Relaxed crystal structures

NdPt3B (P4mm), relaxed in r2SCAN:
{"group": "P4mm", "cell": {"a": 4.018, "c": 5.08}, "sites": [["Nd", "1a", 0, 0, 0], ["Pt", "1b", 0.5, 0.5, 0.1165], ["Pt", "2c", 0.5, 0, 0.5171], ["B", "1b", 0.5, 0.5, 0.7046]]}

DyPt2Si2 (P4/nmm), relaxed in r2SCAN:
{"group": "P4/nmm", "origin": 2, "cell": {"a": 4.165, "c": 9.844}, "sites": [["Dy", "2c", 0.25, 0.25, 0.2531], ["Pt", "2a", 0.75, 0.25, 0], ["Pt", "2c", 0.25, 0.25, 0.6243], ["Si", "2b", 0.75, 0.25, 0.5], ["Si", "2c", 0.25, 0.25, 0.8658]]}

DyPtSi (Pnma), relaxed in r2SCAN:
{"group": "Pnma", "cell": {"a": 7.002, "b": 4.272, "c": 7.425}, "sites": [["Dy", "4c", -0.004, 0.25, 0.2012], ["Pt", "4c", 0.1998, 0.25, 0.585], ["Si", "4c", 0.3137, 0.25, 0.9122]]}
